Relaxed structures from a DFT study of Ru(chd)(CO)2 adsorbed on Al-terminated RuAl(100)

They can include metastable forms and reference structures, such as a clean host or a free molecule. Learned potentials proposed many of the starting structures, and made any amorphous part.

A slab (Al72C8H8O2Ru55), relaxed in rev-vdW-DF2 with the first 72 atoms held:
145
Lattice="12.6974 0 0 0 12.6974 0 0 0 27.5" pbc="T T F"
Al 0 0 6
Al 4.233 0 6
Al 8.465 0 6
Al 2.116 2.116 6
Al 6.349 2.116 6
Al 10.581 2.116 6
Al 0 4.233 6
Al 4.233 4.233 6
Al 8.465 4.233 6
Al 2.116 6.349 6
Al 6.349 6.349 6
Al 10.581 6.349 6
Al 0 8.465 6
Al 4.233 8.465 6
Al 8.465 8.465 6
Al 2.116 10.581 6
Al 6.349 10.581 6
Al 10.581 10.581 6
Ru 2.116 0 7.496
Ru 6.349 0 7.496
Ru 10.581 0 7.496
Ru 0 2.116 7.496
Ru 4.233 2.116 7.496
Ru 8.465 2.116 7.496
Ru 2.116 4.233 7.496
Ru 6.349 4.233 7.496
Ru 10.581 4.233 7.496
Ru 0 6.349 7.496
Ru 4.233 6.349 7.496
Ru 8.465 6.349 7.496
Ru 2.116 8.465 7.496
Ru 6.349 8.465 7.496
Ru 10.581 8.465 7.496
Ru 0 10.581 7.496
Ru 4.233 10.581 7.496
Ru 8.465 10.581 7.496
Al 0 0 8.993
Al 4.233 0 8.993
Al 8.465 0 8.993
Al 2.116 2.116 8.993
Al 6.349 2.116 8.993
Al 10.581 2.116 8.993
Al 0 4.233 8.993
Al 4.233 4.233 8.993
Al 8.465 4.233 8.993
Al 2.116 6.349 8.993
Al 6.349 6.349 8.993
Al 10.581 6.349 8.993
Al 0 8.465 8.993
Al 4.233 8.465 8.993
Al 8.465 8.465 8.993
Al 2.116 10.581 8.993
Al 6.349 10.581 8.993
Al 10.581 10.581 8.993
Ru 2.116 0 10.489
Ru 6.349 0 10.489
Ru 10.581 0 10.489
Ru 0 2.116 10.489
Ru 4.233 2.116 10.489
Ru 8.465 2.116 10.489
Ru 2.116 4.233 10.489
Ru 6.349 4.233 10.489
Ru 10.581 4.233 10.489
Ru 0 6.349 10.489
Ru 4.233 6.349 10.489
Ru 8.465 6.349 10.489
Ru 2.116 8.465 10.489
Ru 6.349 8.465 10.489
Ru 10.581 8.465 10.489
Ru 0 10.581 10.489
Ru 4.233 10.581 10.489
Ru 8.465 10.581 10.489
Al 4.239 0.004 11.959
Al 8.461 0.02 11.97
Al 2.118 2.116 11.953
Al 6.355 2.107 11.975
Al 10.573 2.116 11.962
Al 4.239 4.228 11.96
Al 8.456 4.219 11.97
Al 12.695 4.239 11.959
Al 6.341 6.33 11.955
Al 2.1 6.352 11.966
Al 10.603 6.353 11.969
Al 0.005 8.462 11.974
Al 4.219 8.467 11.958
Al 8.483 8.482 11.952
Al 2.112 10.574 11.958
Al 6.346 10.594 11.96
Al 10.585 10.572 11.964
Al 12.696 12.695 11.954
Ru 8.484 6.358 13.427
Ru 6.35 8.457 13.408
Ru 10.582 0.002 13.54
Ru 0 2.114 13.52
Ru 4.233 2.112 13.525
Ru 2.118 4.229 13.533
Ru 10.549 4.258 13.51
Ru 4.228 6.357 13.488
Ru 0.003 10.58 13.526
Ru 4.235 10.578 13.497
Ru 8.455 10.584 13.492
Ru 2.117 12.695 13.536
Ru 8.464 2.152 13.564
Ru 6.37 4.251 13.552
Ru 12.67 6.349 13.551
Ru 10.563 8.432 13.563
Ru 2.151 8.463 13.572
Ru 6.35 12.661 13.578
Al 8.467 0.003 14.783
Al 2.119 2.118 14.776
Al 6.348 2.121 14.783
Al 10.579 2.154 14.772
Al 12.667 4.234 14.756
Al 4.255 4.252 14.764
Al 2.112 6.345 14.78
Al 6.376 6.384 14.842
Al 8.422 8.442 14.843
Al -0.001 8.461 14.783
Al 2.134 10.576 14.782
Al 10.562 10.556 14.764
Al 4.235 12.678 14.783
Al 12.695 12.693 14.778
Al 4.32 8.468 14.888
Al 6.336 10.483 14.889
Al 8.454 4.342 14.984
Al 10.539 6.337 15.049
Ru 6.396 8.422 16.465
C 8.753 5.087 16.969
C 10.147 5.731 16.977
H 10.891 4.915 17.08
H 9.517 8.489 17.269
C 7.055 9.972 17.337
C 4.809 7.885 17.37
H 8.683 4.097 17.468
C 7.694 5.921 17.496
H 6.739 5.43 17.721
C 7.847 7.243 17.958
O 3.918 7.53 18.046
O 7.497 10.858 17.966
C 9.258 7.811 18.103
C 10.309 6.701 18.154
H 11.318 7.149 18.154
H 7.157 7.504 18.766
H 9.299 8.44 19.008
H 10.204 6.152 19.111

A slab (Al72C8H8O2Ru55), relaxed in rev-vdW-DF2 with the first 72 atoms held:
145
Lattice="12.6974 0 0 0 12.6974 0 0 0 27.5" pbc="T T F"
Al 0 0 6
Al 4.233 0 6
Al 8.465 0 6
Al 2.116 2.116 6
Al 6.349 2.116 6
Al 10.581 2.116 6
Al 0 4.233 6
Al 4.233 4.233 6
Al 8.465 4.233 6
Al 2.116 6.349 6
Al 6.349 6.349 6
Al 10.581 6.349 6
Al 0 8.465 6
Al 4.233 8.465 6
Al 8.465 8.465 6
Al 2.116 10.581 6
Al 6.349 10.581 6
Al 10.581 10.581 6
Ru 2.116 0 7.496
Ru 6.349 0 7.496
Ru 10.581 0 7.496
Ru 0 2.116 7.496
Ru 4.233 2.116 7.496
Ru 8.465 2.116 7.496
Ru 2.116 4.233 7.496
Ru 6.349 4.233 7.496
Ru 10.581 4.233 7.496
Ru 0 6.349 7.496
Ru 4.233 6.349 7.496
Ru 8.465 6.349 7.496
Ru 2.116 8.465 7.496
Ru 6.349 8.465 7.496
Ru 10.581 8.465 7.496
Ru 0 10.581 7.496
Ru 4.233 10.581 7.496
Ru 8.465 10.581 7.496
Al 0 0 8.993
Al 4.233 0 8.993
Al 8.465 0 8.993
Al 2.116 2.116 8.993
Al 6.349 2.116 8.993
Al 10.581 2.116 8.993
Al 0 4.233 8.993
Al 4.233 4.233 8.993
Al 8.465 4.233 8.993
Al 2.116 6.349 8.993
Al 6.349 6.349 8.993
Al 10.581 6.349 8.993
Al 0 8.465 8.993
Al 4.233 8.465 8.993
Al 8.465 8.465 8.993
Al 2.116 10.581 8.993
Al 6.349 10.581 8.993
Al 10.581 10.581 8.993
Ru 2.116 0 10.489
Ru 6.349 0 10.489
Ru 10.581 0 10.489
Ru 0 2.116 10.489
Ru 4.233 2.116 10.489
Ru 8.465 2.116 10.489
Ru 2.116 4.233 10.489
Ru 6.349 4.233 10.489
Ru 10.581 4.233 10.489
Ru 0 6.349 10.489
Ru 4.233 6.349 10.489
Ru 8.465 6.349 10.489
Ru 2.116 8.465 10.489
Ru 6.349 8.465 10.489
Ru 10.581 8.465 10.489
Ru 0 10.581 10.489
Ru 4.233 10.581 10.489
Ru 8.465 10.581 10.489
Al 0.003 0.001 11.965
Al 4.226 0.002 11.966
Al 8.463 -0.001 11.959
Al 2.12 2.111 11.96
Al 6.34 2.116 11.953
Al 10.585 2.115 11.964
Al 4.232 4.233 11.955
Al 12.694 4.233 11.956
Al 8.469 4.252 11.963
Al 2.119 6.347 11.953
Al 10.574 6.343 11.968
Al 6.355 6.351 11.962
Al 4.241 8.464 11.958
Al 8.466 8.457 11.968
Al 12.695 8.462 11.953
Al 2.12 10.587 11.957
Al 6.343 10.581 11.955
Al 10.584 10.579 11.961
Ru 6.362 0.006 13.543
Ru 4.23 2.119 13.536
Ru 8.467 2.117 13.48
Ru 12.693 2.11 13.501
Ru 2.118 4.232 13.532
Ru 6.348 4.234 13.529
Ru 0.004 6.342 13.522
Ru 4.234 6.349 13.536
Ru 2.123 8.462 13.524
Ru 6.363 8.465 13.544
Ru 10.575 8.483 13.531
Ru 4.228 10.582 13.529
Ru 8.471 10.577 13.485
Ru 12.696 10.584 13.5
Ru 10.579 12.691 13.48
Ru 2.091 0 13.565
Ru 10.581 4.204 13.557
Ru 8.465 6.377 13.575
Al 12.693 8.477 14.748
Al 4.231 0.001 14.776
Al 2.094 2.116 14.783
Al 6.371 2.116 14.772
Al 0 4.207 14.777
Al 4.234 4.229 14.781
Al 8.465 4.22 14.771
Al 2.113 6.348 14.777
Al 6.348 6.348 14.789
Al 10.59 6.349 14.762
Al 4.243 8.471 14.776
Al 2.095 10.578 14.779
Al 6.368 10.589 14.755
Al 8.491 12.681 14.843
Al 10.577 2.06 14.875
Al 8.477 8.541 14.891
Al 10.578 10.602 14.879
Al 12.64 12.691 14.874
Ru 10.508 0.011 16.544
H 7.699 11.099 16.992
C 9.079 1.071 17.14
H 10.45 8.257 17.079
C 12.115 0.653 17.313
C 9.905 9.186 17.26
C 8.545 9.156 17.434
H 11.778 10.236 17.407
C 10.696 10.405 17.386
H 8.036 8.194 17.56
O 8.27 1.753 17.66
O 0.273 1.181 17.922
C 7.874 10.432 17.866
H 6.891 10.233 18.319
C 10.179 11.439 18.284
C 8.788 11.197 18.843
H 10.885 11.761 19.056
H 8.31 12.139 19.148
H 8.899 10.589 19.762

A slab (Al72C8H8O2Ru55), relaxed in rev-vdW-DF2 with the first 72 atoms held:
145
Lattice="12.6974 0 0 0 12.6974 0 0 0 27.5" pbc="T T F"
Al 0 0 6
Al 4.233 0 6
Al 8.465 0 6
Al 2.116 2.116 6
Al 6.349 2.116 6
Al 10.581 2.116 6
Al 0 4.233 6
Al 4.233 4.233 6
Al 8.465 4.233 6
Al 2.116 6.349 6
Al 6.349 6.349 6
Al 10.581 6.349 6
Al 0 8.465 6
Al 4.233 8.465 6
Al 8.465 8.465 6
Al 2.116 10.581 6
Al 6.349 10.581 6
Al 10.581 10.581 6
Ru 2.116 0 7.496
Ru 6.349 0 7.496
Ru 10.581 0 7.496
Ru 0 2.116 7.496
Ru 4.233 2.116 7.496
Ru 8.465 2.116 7.496
Ru 2.116 4.233 7.496
Ru 6.349 4.233 7.496
Ru 10.581 4.233 7.496
Ru 0 6.349 7.496
Ru 4.233 6.349 7.496
Ru 8.465 6.349 7.496
Ru 2.116 8.465 7.496
Ru 6.349 8.465 7.496
Ru 10.581 8.465 7.496
Ru 0 10.581 7.496
Ru 4.233 10.581 7.496
Ru 8.465 10.581 7.496
Al 0 0 8.993
Al 4.233 0 8.993
Al 8.465 0 8.993
Al 2.116 2.116 8.993
Al 6.349 2.116 8.993
Al 10.581 2.116 8.993
Al 0 4.233 8.993
Al 4.233 4.233 8.993
Al 8.465 4.233 8.993
Al 2.116 6.349 8.993
Al 6.349 6.349 8.993
Al 10.581 6.349 8.993
Al 0 8.465 8.993
Al 4.233 8.465 8.993
Al 8.465 8.465 8.993
Al 2.116 10.581 8.993
Al 6.349 10.581 8.993
Al 10.581 10.581 8.993
Ru 2.116 0 10.489
Ru 6.349 0 10.489
Ru 10.581 0 10.489
Ru 0 2.116 10.489
Ru 4.233 2.116 10.489
Ru 8.465 2.116 10.489
Ru 2.116 4.233 10.489
Ru 6.349 4.233 10.489
Ru 10.581 4.233 10.489
Ru 0 6.349 10.489
Ru 4.233 6.349 10.489
Ru 8.465 6.349 10.489
Ru 2.116 8.465 10.489
Ru 6.349 8.465 10.489
Ru 10.581 8.465 10.489
Ru 0 10.581 10.489
Ru 4.233 10.581 10.489
Ru 8.465 10.581 10.489
Al 2.115 2.121 11.954
Al 6.352 2.117 11.954
Al 10.58 2.112 11.966
Al 0 4.235 11.965
Al 4.235 4.239 11.961
Al 8.469 4.225 11.961
Al 6.325 6.347 11.959
Al 10.593 6.349 11.966
Al 2.115 6.351 11.976
Al 0.001 8.463 11.96
Al 4.229 8.46 11.961
Al 8.467 8.475 11.951
Al 2.116 10.571 11.96
Al 6.349 10.582 11.954
Al 10.579 10.589 11.966
Al 4.234 12.693 11.951
Al 8.471 12.694 11.961
Al 12.691 12.695 11.958
Ru 4.238 2.11 13.514
Ru 8.473 2.117 13.506
Ru 12.689 2.119 13.504
Ru 6.371 4.232 13.54
Ru 10.582 4.229 13.476
Ru 2.099 4.253 13.517
Ru 0.018 6.335 13.521
Ru 8.456 6.346 13.469
Ru 2.118 8.443 13.546
Ru 6.348 8.466 13.525
Ru 10.576 8.451 13.544
Ru 4.233 10.581 13.533
Ru 8.463 10.583 13.535
Ru 12.696 10.585 13.525
Ru 2.118 12.69 13.53
Ru 6.35 12.696 13.533
Ru 10.58 0.029 13.573
Ru 4.194 6.349 13.565
Al 2.104 2.134 14.736
Al 4.23 4.224 14.748
Al 0.004 0.019 14.78
Al 4.233 0.004 14.776
Al 8.464 0.017 14.788
Al 6.367 2.12 14.772
Al 6.347 6.346 14.763
Al 10.583 6.317 14.834
Al 8.465 8.441 14.771
Al 4.233 8.464 14.785
Al 12.694 8.451 14.759
Al 2.112 10.562 14.775
Al 6.351 10.578 14.78
Al 10.581 10.582 14.776
Al 10.587 2.176 14.902
Al 8.498 4.236 14.863
Al 12.694 4.222 14.89
Al 2.055 6.342 15.029
Ru 10.509 4.302 16.506
H 2.297 3.916 17.009
H 11.858 7 17.014
C 9.384 5.658 17.145
C 1.536 4.675 17.2
C 1.915 6.056 17.18
C 10.085 2.691 17.422
H 2.99 6.188 17.386
C 0.247 4.212 17.536
H 0.156 3.143 17.744
O 8.673 6.443 17.657
H 1.157 8.014 17.804
C 11.916 5.095 18.046
C 12.23 6.595 17.969
O 9.66 1.818 18.082
C 1.03 6.947 18.058
H 11.671 7.131 18.752
H 11.483 4.774 18.999
H 1.375 6.839 19.104

A slab (Al72C8H8O2Ru55), relaxed in rev-vdW-DF2 with the first 72 atoms held:
145
Lattice="12.6974 0 0 0 12.6974 0 0 0 27.5" pbc="T T F"
Al 0 0 6
Al 4.233 0 6
Al 8.465 0 6
Al 2.116 2.116 6
Al 6.349 2.116 6
Al 10.581 2.116 6
Al 0 4.233 6
Al 4.233 4.233 6
Al 8.465 4.233 6
Al 2.116 6.349 6
Al 6.349 6.349 6
Al 10.581 6.349 6
Al 0 8.465 6
Al 4.233 8.465 6
Al 8.465 8.465 6
Al 2.116 10.581 6
Al 6.349 10.581 6
Al 10.581 10.581 6
Ru 2.116 0 7.496
Ru 6.349 0 7.496
Ru 10.581 0 7.496
Ru 0 2.116 7.496
Ru 4.233 2.116 7.496
Ru 8.465 2.116 7.496
Ru 2.116 4.233 7.496
Ru 6.349 4.233 7.496
Ru 10.581 4.233 7.496
Ru 0 6.349 7.496
Ru 4.233 6.349 7.496
Ru 8.465 6.349 7.496
Ru 2.116 8.465 7.496
Ru 6.349 8.465 7.496
Ru 10.581 8.465 7.496
Ru 0 10.581 7.496
Ru 4.233 10.581 7.496
Ru 8.465 10.581 7.496
Al 0 0 8.993
Al 4.233 0 8.993
Al 8.465 0 8.993
Al 2.116 2.116 8.993
Al 6.349 2.116 8.993
Al 10.581 2.116 8.993
Al 0 4.233 8.993
Al 4.233 4.233 8.993
Al 8.465 4.233 8.993
Al 2.116 6.349 8.993
Al 6.349 6.349 8.993
Al 10.581 6.349 8.993
Al 0 8.465 8.993
Al 4.233 8.465 8.993
Al 8.465 8.465 8.993
Al 2.116 10.581 8.993
Al 6.349 10.581 8.993
Al 10.581 10.581 8.993
Ru 2.116 0 10.489
Ru 6.349 0 10.489
Ru 10.581 0 10.489
Ru 0 2.116 10.489
Ru 4.233 2.116 10.489
Ru 8.465 2.116 10.489
Ru 2.116 4.233 10.489
Ru 6.349 4.233 10.489
Ru 10.581 4.233 10.489
Ru 0 6.349 10.489
Ru 4.233 6.349 10.489
Ru 8.465 6.349 10.489
Ru 2.116 8.465 10.489
Ru 6.349 8.465 10.489
Ru 10.581 8.465 10.489
Ru 0 10.581 10.489
Ru 4.233 10.581 10.489
Ru 8.465 10.581 10.489
Al 0 0.001 11.955
Al 4.236 0.009 11.956
Al 8.461 0.003 11.959
Al 2.116 2.116 11.956
Al 6.348 2.117 11.969
Al 10.581 2.115 11.954
Al 0.001 4.231 11.954
Al 4.236 4.224 11.956
Al 8.46 4.232 11.96
Al 6.355 6.344 11.965
Al 2.111 6.353 11.955
Al 10.583 6.353 11.958
Al 4.23 8.466 11.963
Al 8.468 8.463 11.967
Al 12.695 8.465 11.968
Al 2.11 10.577 11.955
Al 6.351 10.585 11.962
Al 10.585 10.576 11.956
Ru 2.116 0.002 13.531
Ru 10.582 0.002 13.527
Ru 0 2.116 13.539
Ru 4.231 2.116 13.537
Ru 8.466 2.116 13.534
Ru 2.116 4.232 13.531
Ru 10.584 4.228 13.524
Ru 0.003 6.348 13.527
Ru 4.238 6.351 13.48
Ru 8.463 6.359 13.513
Ru 6.351 8.464 13.473
Ru 0.002 10.582 13.53
Ru 4.234 10.583 13.482
Ru 8.461 10.573 13.502
Ru 6.347 4.253 13.56
Ru 2.136 8.465 13.563
Ru 10.55 8.463 13.561
Ru 6.346 12.677 13.557
Al 2.12 2.117 14.781
Al 6.348 2.116 14.777
Al 10.577 2.115 14.78
Al 0.001 4.238 14.778
Al 4.232 4.256 14.775
Al 8.466 4.254 14.776
Al 2.142 6.348 14.771
Al 10.571 6.343 14.769
Al 12.687 8.464 14.772
Al 2.14 10.583 14.775
Al 10.568 10.583 14.761
Al -0.001 12.692 14.779
Al 4.232 12.676 14.779
Al 8.463 12.673 14.776
Al 6.351 6.394 14.879
Al 4.279 8.471 14.862
Al 8.404 8.474 14.926
Al 6.348 10.538 14.861
Ru 6.27 8.478 16.548
H 9.788 10.191 16.913
H 9.161 7.626 16.954
C 5.111 7.118 17.153
C 8.506 8.448 17.305
C 5.58 10.089 17.266
O 4.393 6.349 17.677
C 9.319 9.653 17.766
O 4.986 10.944 17.809
H 7.832 11.219 17.936
C 7.529 7.96 18.267
H 7.457 6.874 18.379
H 10.163 9.269 18.371
C 8.526 10.662 18.599
H 9.212 11.413 19.022
C 7.283 8.723 19.496
C 7.749 9.971 19.679
H 6.684 8.238 20.27
H 7.522 10.518 20.596
